Relaxed structures: Fm-3m Al(110) on Fd-3m LaRu2(110)

11 cells of Al(110) on 3 of LaRu2(110), with [3-3-2] along [1-1-2]; the film is strained by +0.5% and +0.5% in the plane and −0.2% along its normal. The learned potential PET-MAD placed the film on the substrate, for up to three pairs of terminations. DFT then relaxed up to 6 Å on each side of the interface, with the rest of the substrate held and the rest of the film rigid, and the same atoms of each slab alone.

The interface (99 Al, 30 La and 60 Ru atoms), relaxed in r2SCAN+rVV10:
189
Lattice="5.4147 7.6575 0 -10.8293 7.6575 0 0 0 38.4" pbc="T T F"
La -2.647 3.383 6.838
La -5.383 6.192 6.835
La 0.032 6.192 6.835
La -8.062 11.04 6.838
La -2.647 11.04 6.838
La -5.383 13.85 6.835
Ru -1.3 0.988 7.256
Ru -9.429 8.609 7.256
Ru -6.715 8.645 7.256
Ru -4.014 8.609 7.256
Ru -1.3 8.645 7.256
Ru 1.401 8.609 7.256
Ru 0.055 2.861 8.427
Ru -8.084 6.731 8.407
Ru -2.67 6.731 8.407
Ru 2.745 6.731 8.407
Ru -5.359 10.518 8.427
Ru 0.055 10.518 8.427
Ru -6.742 4.782 9.518
Ru -4.017 4.795 9.5
Ru -1.327 4.782 9.518
Ru 1.397 4.795 9.5
Ru -6.742 12.44 9.518
Ru -4.017 12.452 9.5
La -2.677 1.959 9.843
La -5.383 7.612 9.839
La 0.031 7.612 9.839
La -8.092 9.617 9.843
La -2.677 9.617 9.843
La -5.383 15.269 9.839
Ru 0.005 2.924 11.07
Ru -8.101 6.646 11.071
Ru -2.687 6.646 11.071
Ru 2.728 6.646 11.071
Ru -5.409 10.582 11.07
Ru 0.005 10.582 11.07
Ru -1.354 0.957 12.4
La -2.707 3.829 12.4
La 2.707 3.829 12.4
La -5.415 5.743 12.4
La 0 5.743 12.4
Ru -9.476 8.615 12.4
Ru -6.768 8.615 12.4
Ru -4.061 8.615 12.4
Ru -1.354 8.615 12.4
Ru 1.354 8.615 12.4
La -2.707 11.486 12.4
La -5.415 13.401 12.4
Ru 0 2.872 13.754
Ru -8.122 6.7 13.754
Ru -2.707 6.7 13.754
Ru 2.707 6.7 13.754
Ru -5.415 10.529 13.754
Ru 0 10.529 13.754
La -2.662 1.93 14.968
La -5.518 7.648 15.03
La -10.744 7.709 14.96
La -8.083 9.608 15.012
Ru -6.712 12.473 14.975
Ru -4.202 4.756 15.099
Ru -1.293 4.862 15.07
Ru 1.357 4.88 15.145
La 0.047 7.661 15.112
La -2.677 9.507 15.05
Ru -4.003 12.357 15.116
Ru -1.391 12.407 15.127
Ru 0.218 2.968 16.438
Ru -2.811 6.626 16.403
Ru 2.82 6.834 16.466
Ru -5.309 10.486 16.518
Ru -8.132 6.757 16.595
Ru 0.062 10.356 16.593
La -2.487 3.87 17.537
La -5.235 13.51 17.511
Ru -4.215 8.437 17.63
La -7.871 11.67 17.634
Ru -1.185 1.026 17.692
Ru -9.42 8.807 17.722
La -5.568 5.707 17.801
Ru -1.49 8.235 17.763
Ru 1.565 8.667 17.762
Ru -6.862 8.77 17.835
La -2.594 11.384 17.891
La 0.174 5.867 18.16
Ru 3.14 6.812 19.337
Ru -5.094 10.497 19.297
Al -0.059 8.981 19.533
Ru -3.351 6.486 19.624
Ru -4.394 3.473 19.736
Ru -8.178 7.03 19.679
Al -2.944 8.955 19.665
Al 0.172 0.351 19.815
Al 3.017 9.334 19.797
Al -8.357 9.563 19.849
Al -5.615 8.071 19.875
Ru 0.12 2.986 20.101
Al -4.616 12.848 20.356
Al 2.166 4.704 20.513
Al -2.261 4.338 20.636
Al -1.215 10.988 20.788
Al -1.298 7 20.855
Al -5.005 5.421 21.14
Al 1.417 7.215 21.08
Al -6.49 10.988 21.333
Al -3.719 10.569 21.541
Al -7.851 5.574 21.746
Al 4.129 6.501 21.66
Al -0.061 4.714 21.912
Al -3.703 7.647 21.916
Al -7.513 8.195 21.885
Al 1.064 10.028 21.91
Al -0.709 1.726 22.003
Al 1.757 2.711 22.518
Al -1.418 8.93 22.959
Al -9.863 7.52 23.108
Al -4.899 12.433 23.139
Al 2.112 5.44 23.239
Al -1.896 6.101 23.32
Al 2.569 8.246 23.275
Al -5.411 9.427 23.268
Al -0.887 11.646 23.331
Al -2.343 3.428 23.358
Al -5.821 6.704 23.351
Al -3.146 10.585 24.542
Al -7.109 11.261 24.534
Al -0.071 4.327 24.625
Al -8.108 5.75 24.579
Al 4.275 6.444 24.625
Al 0.303 7.165 24.594
Al -7.641 8.517 24.627
Al -0.597 1.616 24.672
Al -4.104 5.04 24.654
Al -3.608 7.827 24.664
Al 0.807 9.91 24.65
Al 1.549 2.61 26.052
Al -2.389 3.306 26.052
Al 2.041 5.395 26.052
Al -1.897 6.091 26.052
Al -5.835 6.787 26.052
Al -9.773 7.483 26.052
Al 2.533 8.179 26.052
Al -1.405 8.875 26.052
Al -5.343 9.572 26.052
Al -0.913 11.66 26.052
Al -4.85 12.356 26.052
Al -0.668 1.564 27.485
Al -0.175 4.348 27.485
Al -4.113 5.044 27.485
Al -8.051 5.74 27.485
Al 4.255 6.437 27.485
Al 0.317 7.133 27.485
Al -3.621 7.829 27.485
Al -7.559 8.525 27.485
Al 0.809 9.917 27.485
Al -3.129 10.613 27.485
Al -7.067 11.309 27.485
Al 1.549 2.606 28.849
Al -2.389 3.302 28.849
Al 2.041 5.391 28.849
Al -1.897 6.087 28.849
Al -5.835 6.783 28.849
Al -9.773 7.479 28.849
Al 2.533 8.175 28.849
Al -1.405 8.871 28.849
Al -5.343 9.568 28.849
Al -0.912 11.656 28.849
Al -4.85 12.352 28.849
Al -0.668 1.554 30.317
Al -0.175 4.339 30.317
Al -4.113 5.035 30.317
Al -8.051 5.731 30.317
Al 4.255 6.427 30.317
Al 0.317 7.123 30.317
Al -3.621 7.819 30.317
Al -7.559 8.515 30.317
Al 0.809 9.908 30.317
Al -3.129 10.604 30.317
Al -7.067 11.3 30.317
Al 1.547 2.596 31.62
Al -2.391 3.292 31.62
Al 2.039 5.381 31.62
Al -1.899 6.077 31.62
Al -5.836 6.773 31.62
Al -9.774 7.469 31.62
Al 2.532 8.165 31.62
Al -1.406 8.861 31.62
Al -5.344 9.558 31.62
Al -0.914 11.646 31.62
Al -4.852 12.342 31.62

The strained slab of Fm-3m Al(110) alone (99 Al atoms), relaxed in r2SCAN+rVV10:
99
Lattice="5.4147 7.6575 0 -10.8293 7.6575 0 0 0 25.6" pbc="T T F"
Al 1.543 2.588 7.151
Al -2.395 3.285 7.152
Al 2.036 5.373 7.152
Al -1.902 6.069 7.152
Al -5.84 6.765 7.152
Al -9.778 7.461 7.152
Al 2.528 8.158 7.151
Al -1.41 8.854 7.152
Al -5.348 9.55 7.152
Al -0.918 11.638 7.151
Al -4.856 12.334 7.152
Al -0.672 1.544 8.504
Al -0.18 4.329 8.504
Al -4.117 5.025 8.504
Al -8.055 5.721 8.504
Al 4.251 6.418 8.504
Al 0.313 7.114 8.504
Al -3.625 7.81 8.504
Al -7.563 8.506 8.504
Al 0.805 9.898 8.504
Al -3.133 10.594 8.504
Al -7.071 11.29 8.504
Al 1.543 2.59 9.944
Al -2.395 3.286 9.944
Al 2.036 5.374 9.944
Al -1.902 6.07 9.944
Al -5.84 6.766 9.944
Al -9.778 7.463 9.944
Al 2.528 8.159 9.944
Al -1.41 8.855 9.944
Al -5.348 9.551 9.944
Al -0.918 11.639 9.944
Al -4.856 12.335 9.944
Al -0.672 1.546 11.361
Al -0.179 4.33 11.361
Al -4.117 5.027 11.361
Al -8.055 5.723 11.361
Al 4.251 6.419 11.361
Al 0.313 7.115 11.361
Al -3.625 7.811 11.361
Al -7.563 8.507 11.361
Al 0.805 9.899 11.361
Al -3.133 10.596 11.361
Al -7.071 11.292 11.361
Al 1.544 2.591 12.794
Al -2.394 3.287 12.794
Al 2.036 5.376 12.794
Al -1.902 6.072 12.794
Al -5.84 6.768 12.794
Al -9.778 7.464 12.794
Al 2.528 8.16 12.794
Al -1.41 8.857 12.794
Al -5.348 9.553 12.794
Al -0.918 11.641 12.794
Al -4.856 12.337 12.794
Al -0.673 1.545 14.227
Al -0.181 4.329 14.227
Al -4.118 5.025 14.227
Al -8.056 5.721 14.227
Al 4.25 6.418 14.227
Al 0.312 7.114 14.227
Al -3.626 7.81 14.227
Al -7.564 8.506 14.227
Al 0.804 9.898 14.227
Al -3.134 10.594 14.227
Al -7.072 11.291 14.227
Al 1.544 2.587 15.592
Al -2.394 3.283 15.592
Al 2.036 5.372 15.592
Al -1.902 6.068 15.592
Al -5.84 6.764 15.592
Al -9.778 7.46 15.592
Al 2.528 8.156 15.592
Al -1.41 8.852 15.592
Al -5.348 9.549 15.592
Al -0.918 11.637 15.592
Al -4.855 12.333 15.592
Al -0.673 1.535 17.059
Al -0.181 4.32 17.059
Al -4.118 5.016 17.059
Al -8.056 5.712 17.059
Al 4.25 6.408 17.059
Al 0.312 7.104 17.059
Al -3.626 7.8 17.059
Al -7.564 8.497 17.059
Al 0.804 9.889 17.059
Al -3.134 10.585 17.059
Al -7.072 11.281 17.059
Al 1.542 2.577 18.362
Al -2.396 3.273 18.362
Al 2.034 5.362 18.362
Al -1.904 6.058 18.362
Al -5.842 6.754 18.362
Al -9.78 7.45 18.362
Al 2.527 8.146 18.362
Al -1.411 8.843 18.362
Al -5.349 9.539 18.362
Al -0.919 11.627 18.362
Al -4.857 12.323 18.362

The interface (99 Al, 30 La and 60 Ru atoms), relaxed in r2SCAN+rVV10:
189
Lattice="5.4147 7.6575 0 -10.8293 7.6575 0 0 0 38.4" pbc="T T F"
Ru -8.077 6.224 6.57
Ru -2.662 6.224 6.57
Ru 2.753 6.224 6.57
La -5.382 7.412 7.214
La 0.033 7.412 7.214
La -5.382 15.07 7.214
La -2.685 2.182 7.307
La -8.1 9.84 7.307
La -2.685 9.84 7.307
Ru -4.157 4.625 7.652
Ru -1.186 4.616 7.662
Ru 1.258 4.625 7.652
Ru -6.601 12.274 7.662
Ru -4.157 12.283 7.652
Ru -1.186 12.274 7.662
Ru -8.088 6.8 8.896
Ru -2.673 6.8 8.896
Ru 2.741 6.8 8.896
Ru 0.027 2.735 8.99
Ru -5.388 10.392 8.99
Ru 0.027 10.392 8.99
Ru -9.464 8.544 10.104
Ru -4.05 8.544 10.104
Ru 1.365 8.544 10.104
Ru -6.735 8.557 10.094
Ru -1.32 8.557 10.094
Ru 4.094 8.557 10.094
La -2.685 3.801 10.309
La -5.394 5.79 10.28
La 0.02 5.79 10.28
La -8.1 11.458 10.309
La -2.685 11.458 10.309
La -5.394 13.447 10.28
Ru 0.013 2.885 11.595
Ru -5.401 10.543 11.595
Ru 0.013 10.543 11.595
Ru -8.118 6.721 11.659
Ru -2.704 6.721 11.659
Ru 2.711 6.721 11.659
La 0 0 12.937
La -2.707 1.914 12.937
Ru -6.768 4.786 12.937
Ru -4.061 4.786 12.937
Ru -1.354 4.786 12.937
Ru 1.354 4.786 12.937
La -5.415 7.657 12.937
La 0 7.657 12.937
La -8.122 9.572 12.937
La -2.707 9.572 12.937
Ru -6.768 12.443 12.937
Ru -4.061 12.443 12.937
Ru -0.027 2.891 14.412
Ru -2.73 6.743 14.395
Ru -8.126 6.766 14.366
Ru 2.625 6.751 14.358
Ru -5.458 10.451 14.373
Ru 0.019 10.466 14.399
La -5.415 5.769 15.509
Ru -9.481 8.713 15.536
La -2.759 11.541 15.481
La -5.505 13.385 15.463
Ru -1.445 1.091 15.596
La -2.739 3.903 15.644
La 2.661 3.875 15.582
Ru -4.065 8.586 15.643
Ru -1.345 8.632 15.631
La -0.092 5.752 15.718
Ru -6.764 8.623 15.668
Ru 1.373 8.577 15.722
Ru -8.255 6.662 16.983
Ru -0.015 10.695 17.017
Ru 2.54 6.671 17.136
Ru -5.479 10.611 17.09
Ru 0.024 3.086 17.159
Ru -2.776 6.655 17.155
La 5.244 7.721 17.874
La -2.85 9.768 18.034
Ru -6.795 4.972 18.163
La -8.222 9.594 18.267
Ru -6.868 12.43 18.34
Ru -4.127 12.612 18.32
La -2.662 2.234 18.384
Ru -4.012 4.95 18.443
La -5.481 7.508 18.37
La -0.219 7.815 18.368
Ru 1.306 4.9 18.478
Ru -1.347 5.062 19.266
Al -0.206 10.947 19.598
Al -5.465 10.688 19.721
Ru 2.846 6.823 19.843
Al 0.055 3.169 20.007
Ru -9.119 7.266 20.001
Al -2.972 6.649 20.26
Al -2.529 12.606 20.347
Al -5.642 13.286 20.373
Al 2.782 4.233 20.523
Al 0.676 5.959 20.699
Al -0.566 0.58 20.83
Ru -3.592 3.913 20.98
Al -7.012 7.729 21.046
Al 1.477 8.768 20.966
Al -2.308 9.648 20.955
Al -5.245 5.698 21.733
Al -8.997 9.392 21.675
Al -4.642 8.544 21.782
Al -1.467 5.015 21.857
Al -4.289 11.32 22.113
Al -1.907 2.392 22.154
Al -0.829 7.79 22.155
Al 2.99 6.854 22.267
Al -0.195 10.624 22.256
Al -3.847 14.175 22.294
Al -6.658 10.222 23
Al 0.359 3.348 23.336
Al -2.031 12.391 23.337
Al -3.125 6.821 23.373
Al -0.22 0.549 23.546
Al -3.556 4.084 23.514
Al 0.758 5.997 23.509
Al -6.025 12.941 23.455
Al -6.956 7.494 23.608
Al 1.395 8.806 23.627
Al -2.56 9.589 23.556
Al 2.583 4.306 24.79
Al -4.812 8.585 24.838
Al -8.746 9.254 24.773
Al -1.845 2.305 24.927
Al -1.393 5.066 24.894
Al -5.269 5.766 24.853
Al -0.882 7.823 24.937
Al -0.352 10.64 24.945
Al -4.314 11.321 24.892
Al 3.071 7.061 24.962
Al -3.83 14.117 24.951
Al -0.129 0.53 26.328
Al 0.364 3.314 26.328
Al -3.574 4.011 26.328
Al 0.856 6.099 26.328
Al -3.082 6.795 26.328
Al -7.02 7.491 26.328
Al 1.348 8.883 26.328
Al -2.59 9.58 26.328
Al -6.528 10.276 26.328
Al -2.097 12.364 26.328
Al -6.035 13.06 26.328
Al -1.853 2.268 27.762
Al 2.578 4.356 27.762
Al -1.36 5.052 27.762
Al -5.298 5.748 27.762
Al 3.07 7.141 27.762
Al -0.868 7.837 27.762
Al -4.806 8.533 27.762
Al -8.744 9.229 27.762
Al -0.376 10.621 27.762
Al -4.314 11.318 27.762
Al -3.822 14.102 27.762
Al -0.128 0.526 29.126
Al 0.364 3.31 29.126
Al -3.574 4.006 29.126
Al 0.856 6.095 29.126
Al -3.082 6.791 29.126
Al -7.02 7.487 29.126
Al 1.348 8.879 29.126
Al -2.59 9.575 29.126
Al -6.528 10.272 29.126
Al -2.097 12.36 29.126
Al -6.035 13.056 29.126
Al -1.853 2.258 30.593
Al 2.578 4.347 30.593
Al -1.36 5.043 30.593
Al -5.298 5.739 30.593
Al 3.07 7.131 30.593
Al -0.868 7.827 30.593
Al -4.806 8.524 30.593
Al -8.744 9.22 30.593
Al -0.376 10.612 30.593
Al -4.314 11.308 30.593
Al -3.821 14.092 30.593
Al -0.13 0.516 31.897
Al 0.362 3.3 31.897
Al -3.576 3.997 31.897
Al 0.855 6.085 31.897
Al -3.083 6.781 31.897
Al -7.021 7.477 31.897
Al 1.347 8.87 31.897
Al -2.591 9.566 31.897
Al -6.529 10.262 31.897
Al -2.099 12.35 31.897
Al -6.037 13.046 31.897

The slab of Fd-3m LaRu2(110) alone (30 La and 60 Ru atoms), relaxed in r2SCAN+rVV10:
90
Lattice="5.4147 7.6575 0 -10.8293 7.6575 0 0 0 25.92" pbc="T T F"
Ru -8.077 6.224 6.527
Ru -2.662 6.224 6.527
Ru 2.753 6.224 6.527
La -5.382 7.412 7.172
La 0.033 7.412 7.172
La -5.382 15.07 7.172
La -2.685 2.182 7.265
La -8.1 9.84 7.265
La -2.685 9.84 7.265
Ru -4.157 4.625 7.609
Ru -1.186 4.616 7.62
Ru 1.258 4.625 7.609
Ru -6.601 12.274 7.62
Ru -4.157 12.283 7.609
Ru -1.186 12.274 7.62
Ru 0.027 2.735 8.948
Ru -8.088 6.8 8.854
Ru -2.673 6.8 8.854
Ru 2.741 6.8 8.854
Ru -5.388 10.392 8.948
Ru 0.027 10.392 8.948
Ru -9.464 8.544 10.062
Ru -4.05 8.544 10.062
Ru 1.365 8.544 10.062
Ru -6.735 8.557 10.052
Ru -1.32 8.557 10.052
Ru 4.094 8.557 10.052
La -5.394 5.79 10.238
La 0.02 5.79 10.238
La -5.394 13.447 10.238
La -2.685 3.801 10.267
La -8.1 11.458 10.267
La -2.685 11.458 10.267
Ru 0.013 2.885 11.553
Ru -8.118 6.721 11.616
Ru -2.704 6.721 11.616
Ru 2.711 6.721 11.616
Ru -5.401 10.543 11.553
Ru 0.013 10.543 11.553
La 0 0 12.895
La -2.707 1.914 12.895
Ru -6.768 4.786 12.895
Ru -4.061 4.786 12.895
Ru -1.354 4.786 12.895
Ru 1.354 4.786 12.895
La -5.415 7.657 12.895
La 0 7.657 12.895
La -8.122 9.572 12.895
La -2.707 9.572 12.895
Ru -6.768 12.443 12.895
Ru -4.061 12.443 12.895
Ru 0.053 2.838 14.27
Ru -8.13 6.721 14.259
Ru -2.716 6.728 14.258
Ru 2.699 6.731 14.261
Ru -5.372 10.5 14.27
Ru 0.049 10.495 14.268
La -5.418 5.782 15.521
La 0 5.792 15.52
La -5.415 13.453 15.523
La -2.66 3.834 15.562
La -8.08 11.504 15.567
La -2.671 11.487 15.567
Ru -1.328 0.984 15.808
Ru -6.732 8.641 15.794
Ru -1.323 8.64 15.801
Ru -9.603 8.685 15.801
Ru -4.185 8.678 15.802
Ru 1.235 8.687 15.805
Ru -8.162 7.05 16.926
Ru -2.755 7.044 16.93
Ru 2.665 7.04 16.939
Ru 0.072 2.817 17.106
Ru -5.384 10.474 17.105
Ru 0.057 10.472 17.105
Ru -4.279 4.826 18.144
Ru 1.132 4.831 18.148
Ru -4.259 12.498 18.147
Ru -6.724 4.882 18.167
Ru -1.307 4.885 18.166
Ru -6.692 12.541 18.173
La -5.456 7.641 18.615
La -0.054 7.654 18.599
La 5.372 7.652 18.615
La -2.678 2.453 18.676
La -8.087 10.081 18.666
La -2.703 10.106 18.673
Ru 2.599 6.444 19.245
Ru -8.235 6.493 19.244
Ru -2.836 6.475 19.242

The interface (99 Al, 30 La and 60 Ru atoms), relaxed in r2SCAN+rVV10:
189
Lattice="5.4147 7.6575 0 -10.8293 7.6575 0 0 0 38.4" pbc="T T F"
Ru 0.046 2.995 6.691
Ru -8.087 6.567 6.678
Ru -2.672 6.567 6.678
Ru 2.742 6.567 6.678
Ru -5.369 10.653 6.691
Ru 0.046 10.653 6.691
La -2.685 2.099 7.213
La -5.386 7.477 7.213
La 0.029 7.477 7.213
La -8.099 9.756 7.213
La -2.685 9.756 7.213
La -5.386 15.134 7.213
Ru -6.742 4.781 7.727
Ru -4.038 4.8 7.727
Ru -1.327 4.781 7.727
Ru 1.376 4.8 7.727
Ru -6.742 12.438 7.727
Ru -4.038 12.458 7.727
Ru 0.02 2.655 9.066
Ru -8.095 6.923 9.056
Ru -2.68 6.923 9.056
Ru 2.734 6.923 9.056
Ru -5.395 10.312 9.066
Ru 0.02 10.312 9.066
Ru -1.339 0.967 10.283
La -2.697 3.815 10.331
La -5.404 5.771 10.334
La 0.011 5.771 10.334
Ru -9.456 8.608 10.29
Ru -6.754 8.624 10.283
Ru -4.041 8.608 10.29
Ru -1.339 8.624 10.283
Ru 1.374 8.608 10.29
La -8.112 11.473 10.331
La -2.697 11.473 10.331
La -5.404 13.428 10.334
Ru 0 2.872 11.765
Ru -8.122 6.7 11.765
Ru -2.707 6.7 11.765
Ru 2.707 6.7 11.765
Ru -5.415 10.529 11.765
Ru 0 10.529 11.765
La 0 0 13.119
La -2.707 1.914 13.119
Ru -6.768 4.786 13.119
Ru -4.061 4.786 13.119
Ru -1.354 4.786 13.119
Ru 1.354 4.786 13.119
La -5.415 7.657 13.119
La 0 7.657 13.119
La -8.122 9.572 13.119
La -2.707 9.572 13.119
Ru -6.768 12.443 13.119
Ru -4.061 12.443 13.119
Ru 0.027 2.86 14.566
Ru -8.093 6.664 14.595
Ru -2.675 6.7 14.564
Ru 2.729 6.741 14.61
Ru -5.39 10.537 14.571
Ru 0.047 10.489 14.603
La 2.733 3.905 15.736
Ru -6.717 8.584 15.696
Ru -1.267 0.936 15.818
La -2.646 3.822 15.752
La -5.354 5.648 15.751
La 0.062 5.752 15.77
Ru -9.452 8.545 15.78
Ru -4.02 8.61 15.751
Ru -1.299 8.586 15.787
Ru 1.399 8.603 15.799
La -2.651 11.476 15.786
La -5.371 13.385 15.81
Ru 0.063 2.992 17.177
Ru -2.621 6.562 17.175
Ru -5.373 10.654 17.183
Ru -8.03 6.498 17.257
Ru 2.821 6.611 17.319
Ru 0.072 10.609 17.303
La -8.033 9.572 18.119
La -5.37 7.567 18.223
La -2.612 1.914 18.339
La -2.614 9.54 18.33
La 0.12 7.659 18.445
La -10.7 7.582 18.533
Ru -1.229 4.831 18.614
Ru -3.928 4.662 18.671
Ru 1.452 4.899 18.693
Ru -3.959 12.394 18.688
Ru -1.24 12.339 18.773
Ru -6.681 12.492 18.754
Al 0.183 2.958 19.709
Al -2.653 6.636 19.74
Al -5.333 10.514 19.723
Al -8.014 6.49 19.953
Al 2.838 6.613 20.149
Al 0.117 10.564 20.102
Al 2.74 3.922 20.661
Al -2.465 4.053 20.741
Al -5.148 5.559 20.669
Al 0.062 5.488 20.835
Al -2.635 11.547 20.767
Al -5.259 12.879 20.866
Al -4.264 8.48 21.049
Al -8.706 8.853 21.003
Al -1.457 1.378 21.092
Al -1.595 8.809 21.397
Al 1.308 8.457 21.606
Al -6.607 7.321 22.092
Al -6.33 10.058 22.167
Al 0.585 2.989 22.31
Al -2.89 6.395 22.318
Al -5.196 15.083 22.32
Al -3.205 13.399 22.959
Al 3.1 6.77 23.112
Al -3.86 10.81 23.142
Al -0.093 10.274 23.225
Al 2.823 4.086 23.43
Al -1.167 4.654 23.369
Al -5.133 5.303 23.394
Al -0.51 7.327 23.35
Al -1.624 1.879 23.58
Al -4.526 8.192 23.622
Al -8.507 8.791 23.593
Al -5.612 12.72 24.49
Al -3.361 3.625 24.801
Al 1.124 5.709 24.839
Al 1.57 8.495 24.758
Al -2.226 9.186 24.753
Al -1.847 11.921 24.843
Al 0.632 2.948 24.942
Al -2.809 6.386 24.943
Al -6.775 7.046 24.857
Al -10.724 7.752 24.944
Al -6.254 9.984 24.884
Al -1.586 1.88 26.29
Al -1.094 4.665 26.29
Al -5.032 5.361 26.29
Al 3.336 6.753 26.29
Al -0.602 7.449 26.29
Al -4.54 8.146 26.29
Al -8.478 8.842 26.29
Al -0.11 10.234 26.29
Al -4.047 10.93 26.29
Al -7.985 11.626 26.29
Al -3.555 13.715 26.29
Al 0.628 2.922 27.724
Al -3.31 3.618 27.724
Al 1.12 5.707 27.724
Al -2.818 6.403 27.724
Al -6.756 7.099 27.724
Al -10.694 7.795 27.724
Al 1.612 8.491 27.724
Al -2.326 9.187 27.724
Al -6.264 9.883 27.724
Al -1.834 11.972 27.724
Al -5.771 12.668 27.724
Al -1.586 1.876 29.088
Al -1.094 4.661 29.088
Al -5.032 5.357 29.088
Al 3.336 6.749 29.088
Al -0.602 7.445 29.088
Al -4.54 8.142 29.088
Al -8.477 8.838 29.088
Al -0.109 10.23 29.088
Al -4.047 10.926 29.088
Al -7.985 11.622 29.088
Al -3.555 13.71 29.088
Al 0.628 2.913 30.556
Al -3.31 3.609 30.556
Al 1.12 5.697 30.556
Al -2.818 6.393 30.556
Al -6.756 7.089 30.556
Al -10.694 7.786 30.556
Al 1.612 8.482 30.556
Al -2.326 9.178 30.556
Al -6.264 9.874 30.556
Al -1.834 11.962 30.556
Al -5.771 12.659 30.556
Al -1.588 1.866 31.859
Al -1.096 4.651 31.859
Al -5.033 5.347 31.859
Al 3.335 6.739 31.859
Al -0.603 7.436 31.859
Al -4.541 8.132 31.859
Al -8.479 8.828 31.859
Al -0.111 10.22 31.859
Al -4.049 10.916 31.859
Al -7.987 11.612 31.859
Al -3.557 13.701 31.859
